Relaxed surfaces of LaMn2Ge2 (I4/mmm)

Miller indices refer to the conventional cell with roughly a = 4.2 Å, c = 11.2 Å. A slab's termination, or an adsorbate's site, needn't be the most stable one. Unless it was free, the lattice is the bulk crystal's, which may come from another functional.

A (001) slab with H added as an adsorbate (Ge32HLa16Mn32, net moment 0.1 μB), relaxed in RPBE with the first 42 atoms held:
81
Lattice="8.4782 0 0 0 8.4782 0 0 0 37.6739" pbc="T T F"
La 2.12 2.12 6.924
La 6.359 2.12 6.924
Ge 0 0.05 7.869
Ge 4.239 0.05 7.869
Ge 0 4.189 7.869
Ge 4.239 4.189 7.869
Mn 2.12 4.246 9.35
Mn 6.359 4.246 9.35
Mn 0 6.359 9.26
Mn 4.239 6.359 9.26
Mn 2.12 8.471 9.35
Mn 6.359 8.471 9.35
Mn 0 2.12 9.434
Mn 4.239 2.12 9.434
Ge 2.12 6.359 10.744
Ge 6.359 6.359 10.744
Ge 2.12 2.12 10.786
Ge 6.359 2.12 10.786
La 0 4.245 12.063
La 4.239 4.245 12.063
La 0 8.472 12.063
La 4.239 8.472 12.063
Ge 2.12 2.12 13.436
Ge 6.359 2.12 13.436
Ge 2.12 6.359 13.393
Ge 6.359 6.359 13.393
Mn 0 2.12 14.812
Mn 4.239 2.12 14.812
Mn 2.12 4.249 14.801
Mn 6.359 4.249 14.801
Mn 0 6.359 14.795
Mn 4.239 6.359 14.795
Mn 2.12 8.468 14.801
Mn 6.359 8.468 14.801
Ge 0 4.243 16.224
Ge 4.239 4.243 16.224
Ge 0 8.474 16.224
Ge 4.239 8.474 16.224
La 2.12 2.12 17.58
La 6.359 2.12 17.58
La 2.12 6.359 17.594
La 6.359 6.359 17.594
Ge 0 0.003 18.955
Ge 4.239 0.003 18.954
Ge 0 4.236 18.955
Ge 4.239 4.236 18.954
Mn 2.119 0.009 20.378
Mn 6.359 0.009 20.378
Mn 0 2.12 20.387
Mn 4.239 2.12 20.38
Mn 2.119 4.23 20.378
Mn 6.359 4.23 20.378
Mn 0 6.359 20.372
Mn 4.239 6.359 20.368
Ge 2.118 6.359 21.747
Ge 6.36 6.359 21.747
Ge 2.12 2.12 21.786
Ge 6.359 2.12 21.786
La 0 0.01 23.126
La 4.239 0.006 23.107
La 0 4.229 23.126
La 4.239 4.233 23.107
Ge 2.14 2.12 24.443
Ge 6.338 2.12 24.443
Ge 2.129 6.359 24.387
Ge 6.349 6.359 24.387
Mn 0 6.359 25.693
Mn 0 2.119 25.836
Mn 2.185 4.241 25.826
Mn 6.293 4.241 25.826
Mn 4.239 6.359 25.785
Mn 2.185 8.476 25.827
Mn 6.294 8.476 25.827
Mn 4.239 2.12 25.982
Ge 0 4.272 27.126
Ge 0 8.445 27.127
Ge 4.239 4.318 27.368
Ge 4.239 8.399 27.368
La 1.991 6.359 28.378
La 6.487 6.359 28.378
H 0 6.357 29.629

A (001) slab with H added as an adsorbate (Ge32HLa16Mn32, net moment 0.4 μB), relaxed in RPBE with the first 42 atoms held:
81
Lattice="8.4782 0 0 0 8.4782 0 0 0 37.6739" pbc="T T F"
La 2.12 2.12 6.924
La 6.359 2.12 6.924
Ge 0 0.05 7.869
Ge 4.239 0.05 7.869
Ge 0 4.189 7.869
Ge 4.239 4.189 7.869
Mn 2.12 4.246 9.35
Mn 6.359 4.246 9.35
Mn 0 6.359 9.26
Mn 4.239 6.359 9.26
Mn 2.12 8.471 9.35
Mn 6.359 8.471 9.35
Mn 0 2.12 9.434
Mn 4.239 2.12 9.434
Ge 2.12 6.359 10.744
Ge 6.359 6.359 10.744
Ge 2.12 2.12 10.786
Ge 6.359 2.12 10.786
La 0 4.245 12.063
La 4.239 4.245 12.063
La 0 8.472 12.063
La 4.239 8.472 12.063
Ge 2.12 2.12 13.436
Ge 6.359 2.12 13.436
Ge 2.12 6.359 13.393
Ge 6.359 6.359 13.393
Mn 0 2.12 14.812
Mn 4.239 2.12 14.812
Mn 2.12 4.249 14.801
Mn 6.359 4.249 14.801
Mn 0 6.359 14.795
Mn 4.239 6.359 14.795
Mn 2.12 8.468 14.801
Mn 6.359 8.468 14.801
Ge 0 4.243 16.224
Ge 4.239 4.243 16.224
Ge 0 8.474 16.224
Ge 4.239 8.474 16.224
La 2.12 2.12 17.58
La 6.359 2.12 17.58
La 2.12 6.359 17.594
La 6.359 6.359 17.594
Ge 0 0.003 18.954
Ge 4.239 0.003 18.952
Ge 0 4.237 18.953
Ge 4.239 4.236 18.954
Mn 2.121 0.01 20.376
Mn 6.357 0.01 20.376
Mn 0 2.121 20.382
Mn 4.239 2.12 20.384
Mn 2.12 4.228 20.379
Mn 6.358 4.228 20.379
Mn 0 6.358 20.368
Mn 4.239 6.358 20.367
Ge 2.12 6.36 21.744
Ge 6.358 6.36 21.744
Ge 2.117 2.117 21.786
Ge 6.361 2.117 21.786
La 0 0.006 23.091
La 4.239 0.008 23.115
La 0 4.234 23.111
La 4.239 4.231 23.114
Ge 2.119 2.12 24.448
Ge 6.359 2.12 24.448
Ge 2.126 6.36 24.393
Ge 6.352 6.36 24.393
Mn 0 6.313 25.695
Mn 2.161 0.004 25.811
Mn 6.317 0.004 25.811
Mn 2.143 4.237 25.845
Mn 6.335 4.237 25.845
Mn 4.239 6.347 25.766
Mn 4.239 2.14 25.943
Mn 0 2.172 25.892
Ge 0 8.421 27.117
Ge 0 4.301 27.29
Ge 4.239 8.426 27.304
Ge 4.239 4.293 27.355
La 2.102 6.37 28.261
La 6.377 6.37 28.261
H 0 7.744 28.786
